Relaxed structures from a DFT study of SiH3Cl adsorbed on bare W(110)

They can include metastable forms and reference structures, such as a clean host or a free molecule. Learned potentials proposed many of the starting structures, and made any amorphous part.

A slab (ClH3SiW64), relaxed in r2SCAN+rVV10 with the first 32 atoms held:
69
Lattice="10.9511 0 0 -3.6504 10.3248 0 0 0 24" pbc="T T F"
W 0.913 1.291 5
W 3.65 1.291 5
W 6.388 1.291 5
W 9.126 1.291 5
W 0 3.872 5
W 2.738 3.872 5
W 5.476 3.872 5
W 8.213 3.872 5
W -0.913 6.453 5
W 1.825 6.453 5
W 4.563 6.453 5
W 7.301 6.453 5
W -1.825 9.034 5
W 0.913 9.034 5
W 3.65 9.034 5
W 6.388 9.034 5
W 0 0 7.235
W 2.738 0 7.235
W 5.476 0 7.235
W 8.213 0 7.235
W -0.913 2.581 7.235
W 1.825 2.581 7.235
W 4.563 2.581 7.235
W 7.301 2.581 7.235
W -1.825 5.162 7.235
W 0.913 5.162 7.235
W 3.65 5.162 7.235
W 6.388 5.162 7.235
W -2.738 7.744 7.235
W 0 7.744 7.235
W 2.738 7.744 7.235
W 5.476 7.744 7.235
W 0.906 1.269 9.452
W 3.643 1.295 9.482
W 6.38 1.294 9.473
W 9.117 1.292 9.482
W 0.002 3.858 9.478
W 2.733 3.88 9.469
W 5.467 3.875 9.491
W 8.21 3.877 9.471
W -0.896 6.447 9.482
W 1.845 6.458 9.491
W 4.58 6.47 9.475
W 7.305 6.455 9.477
W -1.818 9.026 9.472
W 0.913 9.034 9.471
W 3.653 9.036 9.489
W 6.403 9.04 9.469
W 5.478 0.022 11.642
W 8.208 0.01 11.631
W 7.285 2.578 11.649
W 10.02 2.577 11.619
W 6.455 5.117 11.647
W 8.202 7.727 11.634
W -0.894 10.298 11.636
W 7.296 10.313 11.612
W 1.812 2.53 11.662
W 4.58 2.594 11.675
W -1.823 5.161 11.653
W 0.865 5.187 11.725
W 3.696 5.165 11.707
W 5.503 7.733 11.659
W -0.003 7.753 11.655
W 2.68 7.797 11.662
H 1.747 2.522 13.509
Si 2.334 4.1 13.524
H 0.88 5.098 13.558
Cl 4.061 6.956 13.562
H 2.525 4.165 14.993

A slab (ClH3SiW64), relaxed in rev-vdW-DF2 with the first 32 atoms held:
69
Lattice="10.9873 0 0 -3.6624 10.3589 0 0 0 24.0792" pbc="T T F"
W 0.916 1.295 5.016
W 3.662 1.295 5.016
W 6.409 1.295 5.016
W 9.156 1.295 5.016
W 0 3.885 5.016
W 2.747 3.885 5.016
W 5.494 3.885 5.016
W 8.24 3.885 5.016
W -0.916 6.474 5.016
W 1.831 6.474 5.016
W 4.578 6.474 5.016
W 7.325 6.474 5.016
W -1.831 9.064 5.016
W 0.916 9.064 5.016
W 3.662 9.064 5.016
W 6.409 9.064 5.016
W 0 0 7.259
W 2.747 0 7.259
W 5.494 0 7.259
W 8.24 0 7.259
W -0.916 2.59 7.259
W 1.831 2.59 7.259
W 4.578 2.59 7.259
W 7.325 2.59 7.259
W -1.831 5.179 7.259
W 0.916 5.179 7.259
W 3.662 5.179 7.259
W 6.409 5.179 7.259
W -2.747 7.77 7.259
W 0 7.77 7.259
W 2.747 7.77 7.259
W 5.494 7.77 7.259
W 0.898 1.282 9.485
W 3.649 1.294 9.508
W 6.397 1.303 9.512
W 9.149 1.297 9.503
W 0.006 3.88 9.513
W 2.754 3.879 9.491
W 5.49 3.898 9.508
W 8.243 3.883 9.502
W -0.909 6.47 9.508
W 1.837 6.47 9.513
W 4.584 6.495 9.485
W 7.333 6.472 9.511
W -1.826 9.057 9.511
W 0.918 9.063 9.502
W 3.658 9.07 9.504
W 6.409 9.065 9.514
W 8.236 0.003 11.672
W 4.642 2.545 11.738
W 1.794 2.569 11.715
W 7.341 2.592 11.685
W 10.047 2.594 11.676
W -1.816 5.179 11.682
W 0.901 5.189 11.693
W 3.67 5.22 11.713
W 6.435 5.184 11.657
W -2.743 7.767 11.681
W 0.005 7.754 11.682
W 2.735 7.79 11.676
W 5.497 7.776 11.662
W -0.911 10.333 11.657
W 1.834 10.342 11.685
W 7.319 10.353 11.662
H 1.941 2.334 13.515
H 3.936 5.162 13.516
H 4.535 2.618 13.595
Si 3.123 3.617 13.567
Cl 2.909 3.768 15.615

A slab (ClH3SiW64), relaxed in vdW-DF2 with the first 32 atoms held:
69
Lattice="11.2424 0 0 -3.7475 10.5994 0 0 0 24.6384" pbc="T T F"
W 0.937 1.325 5.133
W 3.747 1.325 5.133
W 6.558 1.325 5.133
W 9.369 1.325 5.133
W 0 3.975 5.133
W 2.811 3.975 5.133
W 5.622 3.975 5.133
W 8.431 3.975 5.133
W -0.937 6.625 5.133
W 1.873 6.625 5.133
W 4.684 6.625 5.133
W 7.495 6.625 5.133
W -1.874 9.274 5.133
W 0.937 9.274 5.133
W 3.747 9.274 5.133
W 6.558 9.274 5.133
W 0 0 7.427
W 2.811 0 7.427
W 5.622 0 7.427
W 8.431 0 7.427
W -0.937 2.65 7.427
W 1.873 2.65 7.427
W 4.684 2.65 7.427
W 7.495 2.65 7.427
W -1.874 5.299 7.427
W 0.937 5.299 7.427
W 3.747 5.299 7.427
W 6.558 5.299 7.427
W -2.811 7.95 7.427
W 0 7.95 7.427
W 2.811 7.95 7.427
W 5.622 7.95 7.427
W 0.92 1.314 9.71
W 3.734 1.327 9.738
W 6.545 1.334 9.735
W 9.362 1.327 9.727
W 0.008 3.969 9.736
W 2.819 3.969 9.725
W 5.614 3.987 9.738
W 8.434 3.973 9.724
W -0.932 6.621 9.731
W 1.882 6.619 9.736
W 4.689 6.644 9.71
W 7.502 6.622 9.735
W -1.869 9.269 9.735
W 0.94 9.273 9.724
W 3.743 9.28 9.727
W 6.557 9.275 9.738
W 8.427 0.003 11.946
W 10.286 2.654 11.95
W 6.585 5.309 11.928
W 2.8 7.966 11.95
W 5.626 7.957 11.936
W -0.936 10.571 11.928
W 7.489 10.593 11.936
W 1.834 2.635 12.004
W 4.766 2.592 12.02
W 7.514 2.654 11.958
W -1.859 5.299 11.955
W 0.912 5.317 11.961
W 3.748 5.342 12.004
W -2.808 7.948 11.956
W 0.005 7.935 11.955
W 1.877 10.58 11.958
H 2.038 2.432 13.829
H 4.005 5.217 13.829
H 4.57 2.73 13.922
Si 3.205 3.695 13.893
Cl 2.934 3.886 15.962

A slab (ClH3SiW64), relaxed in RPBE with the first 32 atoms held:
69
Lattice="11.0749 0 0 -3.6916 10.4415 0 0 0 24.2712" pbc="T T F"
W 0.923 1.306 5.057
W 3.691 1.306 5.057
W 6.46 1.306 5.057
W 9.229 1.306 5.057
W 0 3.916 5.057
W 2.769 3.916 5.057
W 5.538 3.916 5.057
W 8.306 3.916 5.057
W -0.923 6.526 5.057
W 1.846 6.526 5.057
W 4.615 6.526 5.057
W 7.383 6.526 5.057
W -1.846 9.136 5.057
W 0.923 9.136 5.057
W 3.691 9.136 5.057
W 6.46 9.136 5.057
W 0 0 7.317
W 2.769 0 7.317
W 5.538 0 7.317
W 8.306 0 7.317
W -0.923 2.61 7.317
W 1.846 2.61 7.317
W 4.615 2.61 7.317
W 7.384 2.61 7.317
W -1.846 5.22 7.317
W 0.923 5.22 7.317
W 3.691 5.22 7.317
W 6.46 5.22 7.317
W -2.769 7.831 7.317
W 0 7.831 7.317
W 2.769 7.831 7.317
W 5.538 7.831 7.317
W 0.906 1.292 9.565
W 3.677 1.304 9.587
W 6.447 1.314 9.591
W 9.222 1.308 9.582
W 0.008 3.911 9.593
W 2.777 3.909 9.571
W 5.534 3.93 9.587
W 8.309 3.914 9.58
W -0.916 6.522 9.586
W 1.853 6.521 9.593
W 4.621 6.546 9.565
W 7.392 6.524 9.589
W -1.841 9.129 9.589
W 0.926 9.135 9.58
W 3.687 9.142 9.583
W 6.46 9.137 9.592
W 6.486 5.224 11.749
W -0.918 10.417 11.749
W 8.302 0.003 11.763
W 1.812 2.591 11.816
W 4.676 2.567 11.839
W 7.399 2.612 11.778
W 10.128 2.615 11.768
W -1.83 5.22 11.772
W 0.907 5.231 11.787
W 3.699 5.258 11.815
W -2.765 7.829 11.771
W 0.006 7.816 11.772
W 5.54 7.836 11.753
W 2.756 7.851 11.768
W 1.849 10.425 11.778
W 7.379 10.437 11.753
H 1.94 2.385 13.627
H 3.931 5.208 13.628
H 4.584 2.629 13.699
Si 3.162 3.636 13.675
Cl 2.979 3.765 15.743

A slab (ClH3SiW64), relaxed in rev-vdW-DF2 with the first 32 atoms held:
69
Lattice="10.9873 0 0 -3.6624 10.3589 0 0 0 24.0792" pbc="T T F"
W 0.916 1.295 5.016
W 3.662 1.295 5.016
W 6.409 1.295 5.016
W 9.156 1.295 5.016
W 0 3.885 5.016
W 2.747 3.885 5.016
W 5.494 3.885 5.016
W 8.24 3.885 5.016
W -0.916 6.474 5.016
W 1.831 6.474 5.016
W 4.578 6.474 5.016
W 7.325 6.474 5.016
W -1.831 9.064 5.016
W 0.916 9.064 5.016
W 3.662 9.064 5.016
W 6.409 9.064 5.016
W 0 0 7.259
W 2.747 0 7.259
W 5.494 0 7.259
W 8.24 0 7.259
W -0.916 2.59 7.259
W 1.831 2.59 7.259
W 4.578 2.59 7.259
W 7.325 2.59 7.259
W -1.831 5.179 7.259
W 0.916 5.179 7.259
W 3.662 5.179 7.259
W 6.409 5.179 7.259
W -2.747 7.77 7.259
W 0 7.77 7.259
W 2.747 7.77 7.259
W 5.494 7.77 7.259
W 0.909 1.272 9.48
W 3.655 1.3 9.509
W 6.401 1.298 9.502
W 9.147 1.296 9.509
W 0.005 3.872 9.506
W 2.742 3.894 9.497
W 5.486 3.888 9.516
W 8.238 3.889 9.5
W -0.898 6.467 9.511
W 1.851 6.479 9.518
W 4.596 6.491 9.498
W 7.329 6.477 9.503
W -1.824 9.055 9.5
W 0.916 9.064 9.5
W 3.665 9.065 9.517
W 6.425 9.07 9.497
W 7.321 10.347 11.648
W 5.496 0.023 11.677
W 8.238 0.011 11.664
W 1.819 2.538 11.693
W 4.598 2.6 11.703
W 7.312 2.585 11.684
W 10.052 2.583 11.653
W 6.475 5.132 11.677
W -1.83 5.176 11.685
W 3.712 5.181 11.735
W -0.004 7.781 11.687
W 2.682 7.828 11.691
W 5.523 7.753 11.69
W 8.229 7.752 11.667
W -0.899 10.333 11.668
W 0.862 5.209 11.752
H 1.739 2.55 13.553
Si 2.336 4.129 13.568
H 0.878 5.12 13.601
Cl 4.06 6.994 13.603
H 2.539 4.192 15.046

A slab (ClH3SiW64), relaxed in vdW-DF2 with the first 32 atoms held:
69
Lattice="11.2424 0 0 -3.7475 10.5994 0 0 0 24.6384" pbc="T T F"
W 0.937 1.325 5.133
W 3.747 1.325 5.133
W 6.558 1.325 5.133
W 9.369 1.325 5.133
W 0 3.975 5.133
W 2.811 3.975 5.133
W 5.622 3.975 5.133
W 8.431 3.975 5.133
W -0.937 6.625 5.133
W 1.873 6.625 5.133
W 4.684 6.625 5.133
W 7.495 6.625 5.133
W -1.874 9.274 5.133
W 0.937 9.274 5.133
W 3.747 9.274 5.133
W 6.558 9.274 5.133
W 0 0 7.427
W 2.811 0 7.427
W 5.622 0 7.427
W 8.431 0 7.427
W -0.937 2.65 7.427
W 1.873 2.65 7.427
W 4.684 2.65 7.427
W 7.495 2.65 7.427
W -1.874 5.299 7.427
W 0.937 5.299 7.427
W 3.747 5.299 7.427
W 6.558 5.299 7.427
W -2.811 7.95 7.427
W 0 7.95 7.427
W 2.811 7.95 7.427
W 5.622 7.95 7.427
W 0.929 1.303 9.706
W 3.736 1.335 9.733
W 6.557 1.328 9.732
W 9.36 1.336 9.725
W 0.01 3.963 9.74
W 2.8 3.987 9.733
W 5.618 3.983 9.727
W 8.429 3.98 9.722
W -0.924 6.616 9.736
W 1.879 6.629 9.73
W 4.705 6.647 9.71
W 7.496 6.627 9.721
W -1.871 9.265 9.718
W 0.935 9.274 9.725
W 6.552 9.28 9.746
W 3.746 9.279 9.751
W 0.007 0.006 11.921
W 5.563 0.049 11.947
W 7.482 2.639 11.948
W 10.284 2.643 11.926
W 9.351 5.299 11.948
W -2.812 7.955 11.941
W -0.934 10.586 11.947
W 8.411 0.039 11.99
W 1.858 2.611 12.003
W 4.709 2.655 11.967
W 0.866 5.349 12.042
W 3.768 5.292 11.958
W 6.546 5.292 11.951
W 5.684 7.891 11.966
W 0.001 7.979 11.955
W 2.765 7.974 11.957
H 1.865 2.784 13.878
Si 2.438 4.365 13.907
H 0.931 5.173 13.914
Cl 4.398 8.824 13.992
H 2.592 4.375 15.383

A slab (ClH3SiW64), relaxed in RPBE with the first 32 atoms held:
69
Lattice="11.0749 0 0 -3.6916 10.4415 0 0 0 24.2712" pbc="T T F"
W 0.923 1.306 5.057
W 3.691 1.306 5.057
W 6.46 1.306 5.057
W 9.229 1.306 5.057
W 0 3.916 5.057
W 2.769 3.916 5.057
W 5.538 3.916 5.057
W 8.306 3.916 5.057
W -0.923 6.526 5.057
W 1.846 6.526 5.057
W 4.615 6.526 5.057
W 7.383 6.526 5.057
W -1.846 9.136 5.057
W 0.923 9.136 5.057
W 3.691 9.136 5.057
W 6.46 9.136 5.057
W 0 0 7.317
W 2.769 0 7.317
W 5.538 0 7.317
W 8.306 0 7.317
W -0.923 2.61 7.317
W 1.846 2.61 7.317
W 4.615 2.61 7.317
W 7.384 2.61 7.317
W -1.846 5.22 7.317
W 0.923 5.22 7.317
W 3.691 5.22 7.317
W 6.46 5.22 7.317
W -2.769 7.831 7.317
W 0 7.831 7.317
W 2.769 7.831 7.317
W 5.538 7.831 7.317
W 0.916 1.282 9.557
W 3.683 1.311 9.589
W 6.451 1.309 9.58
W 9.22 1.306 9.587
W 0.004 3.901 9.585
W 2.764 3.926 9.577
W 5.528 3.92 9.596
W 8.303 3.92 9.578
W -0.904 6.518 9.59
W 1.867 6.532 9.597
W 4.632 6.543 9.58
W 7.387 6.528 9.582
W -1.838 9.127 9.578
W 0.924 9.135 9.579
W 3.694 9.138 9.595
W 6.475 9.141 9.575
W 10.132 2.604 11.743
W 7.379 10.43 11.737
W 5.541 0.022 11.767
W 8.303 0.013 11.753
W 1.831 2.557 11.79
W 4.634 2.623 11.798
W 7.368 2.608 11.773
W -1.844 5.217 11.778
W 3.738 5.224 11.836
W 6.524 5.175 11.77
W -0.002 7.842 11.779
W 5.566 7.817 11.784
W 8.294 7.814 11.757
W 2.709 7.887 11.787
W -0.905 10.415 11.759
W 0.871 5.245 11.853
H 1.782 2.551 13.653
Si 2.349 4.154 13.671
H 0.878 5.149 13.702
Cl 4.103 7.071 13.734
H 2.516 4.201 15.157
